Relaxed structures: amorphous SiO2/HfO2 with an oxide layer of 75% Ge and 25% Tc

Each slab has the added oxide between SiO2 below and HfO2 above. Learned potentials melted, quenched and relaxed it. DFT then relaxed only its middle, for up to 12 steps.

A slab (Ge6Hf24O115Si24Tc2), relaxed in r2SCAN:
171
Lattice="10.5 0 0 0 10.5 0 0 0 30" pbc="T T F"
O 0.204 5.249 5.274
O 2.096 7.242 5.407
O 9.776 2.42 5.528
O 10 7.893 5.629
O 7.37 8.236 5.612
O 7.091 1.838 5.674
O 4.869 7.239 5.743
O 8.949 10.359 5.737
Si 0.604 6.722 5.894
Si 10.411 3.842 6.11
Si 8.625 1.405 6.16
Si 8.78 8.806 6.21
O 4.255 3.054 6.279
Si 3.409 7.758 6.252
O 3.461 9.398 6.276
Si 6.324 7.329 6.464
Si 5.748 2.313 6.561
O 1.421 3.504 6.693
O 7.015 5.874 6.654
O 9.135 4.276 7.023
O 5.224 0.851 7.083
Si 2.862 2.906 7.2
Si 3.783 0.12 7.307
O 2.651 1.291 7.269
O 6.499 3.457 7.433
Si 7.624 4.631 7.477
O 0.657 6.54 7.511
O 3.221 7.095 7.73
O 8.755 1.414 7.803
O 6.136 8.044 7.928
O 8.639 8.682 7.859
Si 1.826 6.92 8.553
O 3.176 3.6 8.659
Si 7.291 8.768 8.818
O 3.758 9.966 8.768
O 7.843 4.937 9.041
O 7.026 10.352 9.066
Si 8.176 1.005 9.253
O 1.695 8.315 9.359
O 1.855 5.7 9.596
O 7.587 2.362 9.943
Si 2.988 4.602 9.88
Si 2.663 9.498 9.924
O 4.425 5.316 10.006
O 9.414 0.415 10.121
O 7.71 8.117 10.221
O 1.607 0.177 10.295
Si 7.735 3.941 10.332
Si 0.246 0.628 11.023
O 0.4 2.232 11.307
O 2.591 3.858 11.267
O 9.034 4.07 11.304
O 6.535 4.45 11.266
Si 5.314 5.495 11.338
O 3.399 9.021 11.298
O 5.73 7.015 11.398
Si 6.798 8.207 11.538
O 5.912 9.571 11.56
O 10.377 6.713 11.862
Si 9.907 3.1 12.233
O 4.611 2.577 12.333
Si 4.515 9.457 12.415
O 10.496 10.425 12.477
Si 3.529 3.785 12.586
O 4.378 5.155 12.614
O 7.563 8.01 12.934
O 4.024 0.351 13.076
O 9.124 2.043 13.184
O 0.228 4.105 13.276
Tc 0.072 6.006 13.366
O 6.608 0.892 13.603
O 4.885 8.518 13.699
Si 9.927 0.724 13.789
Tc 5.176 1.664 13.87
O 2.803 3.503 13.981
O 1.479 6.585 14.08
O 9.262 6.394 14.325
Ge 6.412 7.804 14.281
O 0.663 1.328 14.649
O 5.635 3.183 14.574
O 5.962 6.187 14.598
O 8.976 10.345 14.71
Hf 1.4 2.983 15.282
O 4.455 1.04 15.487
O 7.268 8.546 15.598
O 7.946 4.541 15.89
Si 8.617 9.377 15.97
Hf 6.091 4.944 16.116
O 0.084 3.989 16.24
O 9.928 8.413 16.194
O 2.569 2.719 16.896
Ge 4.211 1.983 16.959
Ge 0.988 8.316 16.984
O 1.939 9.772 17.008
O 5.33 3.266 17.067
Ge 9.095 4.147 17.112
O 1.775 6.784 17.091
O 8.24 10.269 17.262
O 6.248 6.299 17.469
O 8.535 2.679 17.874
O 9.117 5.338 18.424
O 3.914 1.113 18.46
O 3.601 4.764 18.753
O 0.77 8.433 18.822
O 6.207 8.726 18.834
O 1.089 4.668 18.943
O 3.379 8.239 18.936
O 8.599 8.231 18.93
Ge 7.605 9.883 18.88
O 1.19 1.331 18.957
Hf 7.45 6.564 19.018
Hf 2.288 9.995 19.029
O 6.744 1.162 19.057
Hf 2.318 3.092 19.147
Hf 2.384 6.418 19.056
O 6.707 4.455 19.181
Ge 7.501 2.836 19.363
O 8.943 10.346 20.061
Hf 4.956 4.728 20.332
Hf 10.147 4.856 20.347
Hf 5.089 1.136 20.392
Hf 10.318 1.292 20.428
O 9.015 2.987 20.366
Hf 4.878 8.33 20.351
Hf 10.018 8.253 20.382
O 3.829 2.912 20.467
O 3.722 10.129 20.527
O 3.824 6.438 20.591
O 8.982 6.458 20.664
O 1.015 6.573 20.713
O 6.272 6.585 20.692
O 0.952 9.997 20.814
O 6.331 2.844 20.881
O 1.041 3.035 20.859
O 6.241 9.994 20.948
O 5.125 1.256 22.493
O 10.376 1.257 22.492
O 5.125 4.756 22.494
O 10.375 4.755 22.489
O 5.125 8.255 22.491
O 10.374 8.261 22.491
O 2.404 1.26 22.686
O 7.654 1.253 22.691
O 2.403 4.759 22.688
O 7.652 4.752 22.688
O 2.402 8.261 22.683
O 7.653 8.257 22.689
Hf 1.289 3.009 22.974
Hf 6.538 3.003 22.978
Hf 1.289 6.511 22.971
Hf 6.539 6.505 22.976
Hf 1.286 10.01 22.972
Hf 6.538 10.006 22.977
Hf 3.872 1.257 24.078
Hf 9.126 1.255 24.079
Hf 3.875 4.758 24.079
Hf 9.126 4.754 24.075
Hf 3.873 8.259 24.075
Hf 9.125 8.258 24.077
O 10.42 3.009 24.448
O 10.421 6.51 24.445
O 5.163 10.006 24.445
O 10.417 10.01 24.447
O 2.727 3.01 24.503
O 5.169 3.006 24.451
O 7.979 3.006 24.505
O 2.729 6.511 24.498
O 5.171 6.51 24.451
O 7.981 6.504 24.5
O 2.722 10.01 24.502
O 7.974 10.006 24.51

A slab (Ge6Hf24O115Si24Tc2), relaxed in r2SCAN:
171
Lattice="10.5 0 0 0 10.5 0 0 0 30" pbc="T T F"
O 7.592 0.254 5.282
O 5.003 0.852 5.272
O 8.409 8.034 5.287
O 10.147 10.115 5.508
O 2.281 0.068 5.558
O 4.732 4.597 5.722
O 7.334 5.437 5.659
O 6.743 2.852 5.827
Si 8.635 9.6 5.809
Si 6.46 1.243 5.942
O 3.147 2.494 6.025
O 2.041 4.934 5.995
Si 3.574 0.929 6.07
O 9.927 5.965 6.092
Si 8.407 6.592 6.118
Si 6.264 4.363 6.277
Si 3.355 4.049 6.41
Si 0.918 10.482 6.456
Si 0.693 5.272 6.863
O 0.814 1.424 7.179
O 8.428 9.501 7.419
O 3.861 0.274 7.546
O 6.341 0.931 7.535
O 0.218 3.897 7.528
O 7.872 6.981 7.61
O 5.873 8.886 7.726
O 0.94 9.397 7.66
O 6.105 4.55 7.909
O 3.555 4.084 8.036
O 1.153 6.205 8.091
Si 7.405 8.448 8.114
Si 5.293 10.36 8.187
Si 0.314 2.493 8.269
O 9.287 2.164 8.662
Si 4.897 4.13 8.95
Si 0.519 9.666 9.225
Si 1.018 6.851 9.521
O 1.209 2.525 9.626
O 0.091 8.166 9.629
O 5.312 2.754 9.708
O 7.59 8.343 9.723
O 9.751 0.007 9.799
O 1.915 10.227 9.825
O 5.363 10.421 9.766
Si 8.872 1.394 10.032
O 2.471 7.331 10.08
O 4.716 5.218 10.168
O 7.315 1.351 10.338
Si 5.565 1.356 10.572
O 0.26 5.884 10.59
O 3.897 1.292 11.084
Si 2.67 0.272 11.167
Si 0.777 2.363 11.195
Si 7.539 7.851 11.248
O 9.664 2.176 11.261
O 6.479 6.648 11.464
Si 5.049 5.912 11.582
Si 2.646 7.838 11.621
O 1.482 1.098 11.922
O 8.965 7.42 11.89
O 3.076 9.368 11.905
O 1.323 3.668 11.978
Si 10.384 6.659 11.979
O 3.904 6.939 12.127
O 7.025 9.178 12.057
O 5.949 1.037 12.289
O 1.19 7.593 12.341
O 5.082 4.858 12.872
O 10.321 5.516 13.133
Si 1.005 4.438 13.338
Tc 6.345 10.211 13.417
O 2.319 5.205 13.89
Ge 4.018 5.063 14.232
O 6.728 8.252 14.328
O 4.923 10.082 14.318
O 7.528 0.368 14.383
O 0.459 3.388 14.436
O 1.148 0.531 14.894
O 4.348 6.601 15.141
Ge 0.532 2.048 15.462
O 4.108 3.842 15.472
O 9.409 6.62 15.481
Ge 5.887 7.509 15.567
O 2.044 8.446 15.702
O 8.596 4.083 15.802
Ge 1.022 9.767 16.115
O 9.489 1.697 16.151
O 9.895 9.128 16.233
O 6.719 6.034 16.253
Tc 8.474 5.625 16.423
O 1.554 2.57 16.839
Hf 3.118 7.381 16.888
O 5.044 8.112 17.024
O 7.027 1.109 17.112
Hf 3.128 3.77 17.203
O 2.53 5.573 17.259
O 7.58 8.359 17.36
Si 9.028 9.013 17.581
Ge 8.727 1.722 17.706
O 1.514 10.46 17.651
O 9.121 5.618 18.04
Ge 6.165 2.068 18.236
O 4.784 3.107 18.233
O 9.096 0.023 18.298
O 7.613 3.102 18.491
O 2.447 7.979 18.667
Hf 1.276 1.7 18.792
Hf 6.156 8.127 18.891
O 9.715 8.251 18.856
O 9.861 2.364 18.965
O 3.157 1.13 19.222
O 2.426 3.428 19.209
O 4.635 6.55 19.414
O 4.741 9.552 19.412
O 7.246 6.571 19.706
Hf 2.696 9.671 19.74
O 6.059 1.552 19.93
O 7.326 9.553 19.868
O 0.766 6.061 20.04
Hf 9.359 6.461 20.059
O 0.821 0.077 20.152
Hf 4.138 2.776 20.32
Hf 2.634 6.437 20.331
Hf 9.372 9.883 20.358
Hf 7.842 2.991 20.619
O 6.052 3.978 20.69
Hf 5.784 6.024 21.006
O 8.793 4.662 21.084
Hf 5.79 10.085 21.094
O 8.611 1.134 21.171
O 3.697 4.803 21.153
O 2.989 8.199 21.161
O 4.137 0.993 21.345
O 5.736 8.085 21.26
O 9.188 8.087 21.258
O 2.12 2.864 22.817
O 7.368 2.868 22.828
O 2.117 6.368 22.821
O 7.364 6.37 22.833
O 2.115 9.859 22.817
O 7.363 9.863 22.829
O 4.649 2.863 23.018
O 9.896 2.865 23.022
O 4.647 6.364 23.014
O 9.893 6.365 23.021
O 4.644 9.861 23.023
O 9.892 9.861 23.026
Hf 3.535 1.112 23.3
Hf 8.783 1.113 23.311
Hf 3.533 4.613 23.299
Hf 8.781 4.614 23.314
Hf 3.53 8.112 23.302
Hf 8.777 8.113 23.316
Hf 0.873 2.861 24.405
Hf 6.118 2.862 24.411
Hf 0.868 6.362 24.407
Hf 6.113 6.363 24.415
Hf 0.872 9.859 24.406
Hf 6.117 9.861 24.415
O 2.166 1.11 24.77
O 4.971 1.114 24.834
O 7.413 1.115 24.782
O 10.226 1.113 24.834
O 2.167 4.609 24.774
O 4.97 4.615 24.831
O 7.413 4.61 24.789
O 10.225 4.615 24.836
O 2.166 8.115 24.78
O 4.97 8.109 24.834
O 7.413 8.117 24.794
O 10.224 8.11 24.838

A slab (Ge6Hf24O115Si24Tc2), relaxed in r2SCAN:
171
Lattice="10.5 0 0 0 10.5 0 0 0 30" pbc="T T F"
O 1.678 7.81 5.232
O 2.26 10.498 5.465
O 1.025 2.388 5.675
O 1.518 5.007 5.73
O 9.948 6.637 5.697
O 4.038 8.484 5.884
O 7.526 5.428 6.003
Si 1.042 6.544 6.014
Si 2.509 8.99 5.99
Si 2.102 1.363 6.34
O 3.497 2.172 6.33
O 5.747 3.474 6.405
Si 0.705 3.779 6.45
O 9.637 4.157 6.423
O 5.216 6.1 6.365
O 5.687 0.768 6.49
Si 9.001 5.64 6.552
Si 4.978 2.168 6.944
Si 6.244 4.941 6.851
Si 4.938 7.596 6.893
O 6.199 8.6 7.165
O 2.074 9.091 7.543
O 1.365 6.654 7.613
Si 6.011 10.142 7.631
O 1.629 1.094 7.889
O 8.922 6.267 8.044
O 0.963 3.523 8.052
O 7.383 0.137 8.299
O 9.574 1.588 8.348
O 4.189 7.248 8.261
O 6.573 4.87 8.458
Si 1.471 7.997 8.538
O 4.911 2.234 8.588
Si 0.591 2.062 8.692
O 4.709 10.22 8.657
O 10.448 8.305 8.965
O 3.3 4.951 9.094
Si 8.236 1.189 9.167
O 7.531 2.635 9.405
Si 9.527 7.011 9.386
Si 3.498 6.545 9.511
Si 4.691 0.988 9.668
Si 6.739 3.969 9.788
O 2.306 7.589 9.843
O 0.859 2.223 10.285
O 8.216 7.394 10.256
O 10.454 6.178 10.501
O 8.453 0.444 10.569
O 5.328 3.739 10.577
Si 3.919 4.507 10.561
O 3.466 0.778 10.716
O 5.925 0.971 10.679
O 7.612 4.859 10.798
O 4.138 6.102 10.957
O 2.829 3.718 11.405
Si 7.722 6.345 11.405
Si 7.158 0.448 11.549
O 4.362 8.869 11.537
Si 1.387 3.013 11.614
O 6.356 6.924 11.988
Si 3.482 10.189 11.956
O 0.312 4.156 12.065
Si 10.386 5.72 12.089
O 6.853 9.458 12.059
Si 5.707 8.352 12.332
O 1.916 9.926 12.278
O 8.867 6.13 12.546
O 10.019 0.685 12.609
O 7.406 1.558 12.707
O 1.671 1.98 12.822
Si 1.038 0.513 13.134
O 0.746 6.452 13.33
O 4.182 0.18 13.386
Ge 8.782 1.2 13.715
O 5.329 8.219 13.903
O 8.2 10.147 14.289
O 0.923 0.053 14.659
O 9.265 2.552 14.702
Ge 4.525 9.539 14.703
O 5.361 2.01 14.973
O 7.072 4.066 14.999
Ge 0.225 6.478 15.016
O 9.792 4.993 15.129
O 2.674 2.487 15.4
O 10.181 8.227 15.408
O 3.047 8.99 15.382
Ge 8.631 9.136 15.592
O 7.527 7.787 15.741
O 4.476 4.513 15.843
Tc 4.232 2.845 15.911
Tc 8.453 3.856 15.882
Hf 1.406 9.444 16.233
O 5.534 9.725 16.175
O 1.305 6.557 16.386
Ge 6.19 8.19 16.802
O 8.636 10.233 16.916
O 8.195 2.544 17.03
O 8.241 5.157 17.112
O 4.878 7.057 17.057
O 1.39 0.646 17.163
O 4.455 2.287 17.622
O 2.181 8.517 18.15
Hf 1.286 6.694 18.419
O 7.045 7.883 18.362
O 9.928 7.594 18.503
Hf 8.357 0.836 18.565
Ge 4.818 6.398 18.689
O 6.497 10.325 18.701
O 10.29 5.163 18.766
O 3.209 5.589 18.784
O 6.282 5.376 18.872
Hf 8.422 6.263 18.875
O 10.076 10.19 18.922
Hf 1.164 0.981 19.028
O 3.161 0.296 19.126
Hf 5.012 1.128 19.188
O 9.795 2.136 19.338
O 6.931 2.229 19.385
O 1.692 2.857 19.629
O 4.72 7.799 19.801
Hf 2.963 9.03 20.113
Hf 10.314 3.838 20.208
Hf 6.649 8.935 20.209
Hf 6.408 3.889 20.304
Hf 3.107 4.112 20.319
O 1.346 7.693 20.33
Hf 10.046 8.77 20.281
O 4.624 2.704 20.369
O 8.35 4.753 20.521
O 8.287 7.584 20.512
O 8.246 10.228 20.645
O 1.378 5.038 20.842
O 4.815 5.156 20.842
O 1.302 10.25 20.759
O 4.945 10.178 20.768
O 3.079 3.834 22.402
O 6.582 3.835 22.404
O 10.082 3.836 22.405
O 3.081 9.085 22.391
O 6.579 9.087 22.392
O 10.082 9.09 22.39
O 3.08 1.111 22.586
O 6.581 1.111 22.589
O 10.081 1.115 22.587
O 3.081 6.358 22.597
O 6.582 6.359 22.595
O 10.082 6.361 22.585
Hf 1.33 5.244 22.886
Hf 4.831 5.245 22.887
Hf 8.332 5.244 22.887
Hf 1.33 10.496 22.873
Hf 4.83 10.495 22.872
Hf 8.331 10.498 22.872
Hf 3.081 2.577 23.982
Hf 6.581 2.577 23.984
Hf 10.081 2.577 23.985
Hf 3.081 7.833 23.978
Hf 6.582 7.833 23.978
Hf 10.082 7.832 23.972
O 1.33 9.123 24.344
O 4.829 9.124 24.345
O 8.328 9.123 24.341
O 1.331 1.427 24.404
O 4.829 1.428 24.402
O 8.331 1.428 24.406
O 1.332 3.87 24.358
O 4.83 3.87 24.356
O 8.33 3.87 24.36
O 1.326 6.683 24.407
O 4.832 6.683 24.41
O 8.335 6.684 24.407

A slab (Ge6Hf24O115Si24Tc2), relaxed in r2SCAN:
171
Lattice="10.5 0 0 0 10.5 0 0 0 30" pbc="T T F"
O 0.426 2.668 5.238
O 5.72 2.302 5.303
O 3.056 2.138 5.36
O 8.345 2.953 5.39
O 6.562 4.777 5.869
Si 6.883 3.196 5.998
Si 9.728 3.36 6.098
Si 4.426 1.811 6.151
Si 1.737 2.535 6.194
O 10.031 4.957 6.223
O 4.343 6.039 6.193
O 3.531 8.483 6.271
O 1.696 6.511 6.372
O 4.562 0.267 6.527
Si 3.181 6.99 6.773
Si 5.746 5.693 6.917
O 1.871 3.975 6.962
Si 0.891 5.282 7.064
O 1.403 1.349 7.27
O 6.633 6.939 7.405
Si 4.098 9.515 7.394
O 4.299 2.592 7.574
O 6.863 2.815 7.593
O 9.836 2.84 7.653
O 9.449 0.381 8.127
Si 0.095 1.511 8.225
O 5.412 4.876 8.279
O 5.341 8.984 8.283
Si 5.512 3.273 8.393
O 3.284 7.019 8.408
O 7.892 8.933 8.455
O 2.936 9.624 8.546
O 0.522 5.616 8.602
Si 6.588 8.017 8.61
Si 8.547 10.163 9.203
Si 2.894 8.261 9.461
O 7.397 0.685 9.586
O 0.48 1.766 9.742
O 5.63 2.666 9.876
O 1.199 8.033 9.91
Si 0.755 6.276 10.038
O 6.428 7.205 9.988
O 9.498 9.625 10.39
Si 6.829 1.802 10.572
O 2.108 5.738 10.693
O 9.93 6.262 10.919
O 3.626 8.389 10.874
O 7.993 2.836 11.026
Si 0.367 9.173 11.063
Si 1.06 1.552 11.229
O 2.501 2.261 11.306
O 1.315 10.413 11.335
Si 6.736 6.836 11.553
O 6.297 0.932 11.809
O 7.072 5.274 11.864
O 8.028 7.732 11.917
O 0.052 2.177 12.311
Si 2.424 5.472 12.299
Si 9.454 7.069 12.319
O 0.095 8.255 12.332
O 5.455 7.301 12.399
Ge 7.765 3.775 12.483
O 3.572 4.348 12.451
Si 4.007 8 12.46
Si 3.115 2.802 12.717
O 1.028 4.936 12.861
O 2.909 6.889 12.896
O 4.308 1.883 13.135
Si 5.843 1.513 13.248
O 6.643 2.897 13.497
O 3.996 9.233 13.483
Ge 0.436 3.422 13.616
O 9.11 3.832 13.591
O 9.285 6.29 13.651
O 2.027 2.656 13.891
O 5.917 0.348 14.335
O 10.42 10.39 14.478
Si 4.636 9.949 14.854
O 10.4 7.825 15.251
O 0.283 4.015 15.357
Hf 8.93 5.248 15.384
O 3.479 0.443 15.461
Tc 9.787 9.341 15.634
O 8.017 9.194 15.701
O 7.454 6.473 15.787
O 5.228 8.825 15.838
O 7.784 3.736 15.984
O 9.227 1.149 16.496
O 2.651 3.344 16.492
Ge 2.915 1.639 16.645
Ge 7.847 2.206 16.728
Hf 6.778 7.953 16.822
Ge 1.239 4.431 16.898
O 6.404 1.285 16.966
O 2.343 5.872 17.009
O 10.072 5.551 17.071
O 10.307 9.466 17.285
O 1.503 0.988 17.513
O 5.795 6.199 17.781
O 4.017 1.296 18.014
O 8.378 2.483 18.437
Ge 2.556 6.867 18.413
O 8.235 7.396 18.395
O 3.013 8.573 18.363
Hf 9.743 0.727 18.45
O 0.782 3.901 18.564
O 5.916 8.787 18.603
Hf 5.985 0.4 18.709
O 4.639 4.114 18.909
O 8.036 10.259 18.935
Hf 2.558 0.037 19.041
Hf 9.477 5.859 19.036
O 7.53 4.815 19.165
Tc 5.757 5.444 19.322
O 0.985 6.83 19.256
O 0.655 10.066 19.447
O 3.876 6.504 19.59
O 4.373 10.439 19.917
O 6.183 1.906 20.09
Hf 7.856 8.504 20.199
O 2.423 1.75 20.258
O 9.801 1.852 20.28
Hf 7.968 3.01 20.336
Hf 4.513 8.451 20.332
Hf 0.905 3.146 20.426
O 6.136 6.827 20.424
Hf 4.215 2.814 20.504
O 9.405 7.105 20.584
Hf 0.569 8.413 20.555
O 9.607 4.38 20.753
O 2.545 9.096 20.905
O 2.669 4.151 20.956
O 5.923 4.251 20.969
O 6.229 9.397 21.016
O 9.426 9.514 21.024
O 0.828 3.038 22.585
O 4.33 3.038 22.582
O 7.838 3.036 22.585
O 0.827 8.29 22.574
O 4.329 8.291 22.575
O 7.833 8.285 22.577
O 0.827 0.317 22.769
O 4.332 0.317 22.771
O 7.831 0.313 22.766
O 0.826 5.564 22.777
O 4.327 5.563 22.778
O 7.83 5.563 22.777
Hf 2.575 4.449 23.068
Hf 9.578 4.446 23.072
Hf 6.078 4.451 23.069
Hf 2.577 9.702 23.055
Hf 6.079 9.7 23.059
Hf 9.579 9.696 23.055
Hf 0.827 1.781 24.165
Hf 4.33 1.785 24.164
Hf 7.831 1.778 24.164
Hf 0.826 7.038 24.161
Hf 4.326 7.039 24.161
Hf 7.829 7.036 24.164
O 2.58 3.076 24.539
O 6.077 3.077 24.539
O 9.579 3.073 24.547
O 2.575 8.33 24.527
O 6.074 8.331 24.533
O 9.578 8.328 24.533
O 2.578 0.635 24.584
O 6.083 0.635 24.587
O 9.577 0.63 24.585
O 2.575 5.889 24.592
O 6.078 5.891 24.591
O 9.576 5.887 24.594

A slab (Ge6Hf24O115Si24Tc2), relaxed in r2SCAN:
171
Lattice="10.5 0 0 0 10.5 0 0 0 30" pbc="T T F"
O 8.34 2.939 5.181
O 9.342 5.638 5.42
O 2.795 9.296 5.611
O 0.24 7.899 5.744
O 4.373 0.968 5.769
O 0.444 3.66 5.779
Si 9.357 4.074 5.867
O 2.63 5.498 5.885
O 7.881 7.636 6.141
O 5.598 9.187 6.191
O 5.832 3.13 6.309
Si 9.432 7.019 6.288
Si 4.148 9.952 6.316
O 2.979 3.093 6.386
Si 1.805 4.212 6.511
O 5.072 6.774 6.478
Si 1.552 8.604 6.484
Si 4.413 2.364 6.617
Si 7.42 2.819 6.589
Si 6.339 7.835 6.755
Si 3.541 6.37 6.933
O 8.438 3.956 7.265
O 2.469 7.542 7.348
O 0.802 9.751 7.347
O 7.462 1.465 7.522
O 9.897 6.681 7.828
O 3.784 10.035 7.909
O 1.189 4.68 7.967
O 4.423 2.023 8.205
O 3.766 5.393 8.208
O 6.7 7.83 8.333
Si 0.62 0.262 8.586
O 9.77 1.144 8.573
O 1.883 1.278 8.587
Si 3.447 0.871 8.77
Si 0.252 5.694 8.828
Si 8.202 1.289 8.977
Si 4.248 5.502 9.732
O 5.794 5.898 9.817
O 1.122 6.569 9.84
O 7.585 2.482 9.892
O 9.753 4.946 9.856
Si 6.567 7.325 9.879
O 0.831 9.792 9.887
O 8.077 10.462 9.968
O 3.767 0.683 10.305
O 3.854 4.056 10.34
O 8.012 6.844 10.405
O 3.535 6.701 10.579
O 5.887 8.405 10.914
Si 8.831 5.591 11.021
Si 2.031 6.572 11.168
Si 7.825 2.709 11.492
Si 0.954 9.463 11.472
O 8.142 4.266 11.64
Si 8.58 10.472 11.553
Si 3.395 0.793 11.858
O 8.929 1.554 11.872
Si 3.383 3.991 11.891
O 1.564 7.978 11.867
O 2.106 5.101 11.983
O 9.904 9.624 11.96
O 1.972 0.053 12.144
O 3.209 2.395 12.275
Si 5.835 9.296 12.31
O 9.459 6.272 12.364
O 7.313 9.958 12.412
O 4.634 10.403 12.464
O 6.64 2.453 12.572
O 4.623 4.659 12.667
O 5.654 8.292 13.593
O 6.951 5.546 13.72
Ge 8.62 6.088 13.9
Si 5.449 4.976 14.01
Ge 6.699 2.408 14.332
O 9.749 4.767 14.457
O 6.191 0.805 14.753
O 5.514 3.597 14.846
O 4.528 6.046 14.804
O 0.256 2.109 14.911
O 1.465 6.937 14.948
O 8.736 7.481 14.86
Ge 4.782 7.732 14.979
O 0.843 9.564 15.236
O 1.875 4.205 15.283
O 8.039 2.827 15.372
Tc 0.289 3.696 15.43
O 3.386 8.702 15.477
Tc 1.252 8.169 16.045
Ge 6.513 0.329 16.404
O 7.558 9.483 16.426
O 7.904 5.621 16.723
O 5.415 7.839 16.677
Hf 8.105 7.584 16.832
O 4.83 0.019 17.047
O 10.315 3.828 17.118
O 10.317 7.686 17.057
Hf 7.686 3.669 17.215
Ge 4.065 8.91 17.304
O 6.697 1.586 17.585
O 2.289 8.366 17.556
O 5.931 4.118 17.754
O 8.347 7.987 18.798
O 8.673 3.041 18.944
O 4.074 9.387 19.032
Hf 5.197 0.796 19.141
O 3.754 2.417 19.116
O 1.19 5.814 19.088
O 3.978 5.703 19.244
O 9.241 5.737 19.259
Hf 10.465 7.455 19.302
O 10.128 9.62 19.316
O 0.75 2.114 19.414
Hf 0.021 4.145 19.455
Hf 5.07 4.073 19.499
O 6.745 10.293 19.783
Ge 0.151 0.588 20.05
O 6.079 2.26 20.174
O 1.639 7.874 20.412
Hf 8.065 9.147 20.523
O 6.781 4.513 20.605
Hf 2.697 5.935 20.643
Hf 7.886 2.654 20.743
Hf 2.622 2.346 20.774
O 1.548 4.085 20.824
Hf 7.97 6.069 20.821
Hf 3.064 9.221 20.816
O 1.629 0.368 20.964
O 6.883 7.656 20.99
O 4.132 0.591 21.095
O 9.197 0.816 21.084
O 9.361 4.088 21.229
O 9.539 7.556 21.177
O 3.982 4.011 21.286
O 3.997 7.552 21.311
O 2.932 2.357 22.874
O 8.184 2.357 22.865
O 2.934 5.856 22.876
O 8.185 5.857 22.864
O 2.932 9.359 22.875
O 8.183 9.358 22.865
O 0.211 2.354 23.065
O 5.458 2.353 23.07
O 0.212 5.854 23.063
O 5.459 5.852 23.068
O 0.21 9.352 23.066
O 5.458 9.353 23.07
Hf 9.597 0.603 23.35
Hf 9.597 4.104 23.349
Hf 9.598 7.603 23.349
Hf 4.345 0.603 23.362
Hf 4.345 4.102 23.361
Hf 4.346 7.603 23.36
Hf 1.68 2.352 24.457
Hf 6.934 2.352 24.452
Hf 1.68 5.852 24.457
Hf 6.934 5.852 24.451
Hf 1.68 9.352 24.458
Hf 6.934 9.352 24.452
O 2.975 0.606 24.834
O 8.227 0.605 24.822
O 2.974 4.103 24.833
O 8.227 4.105 24.82
O 2.975 7.605 24.831
O 8.226 7.604 24.819
O 0.534 0.603 24.878
O 5.788 0.602 24.883
O 0.533 4.104 24.879
O 5.787 4.103 24.883
O 0.533 7.602 24.88
O 5.787 7.602 24.883
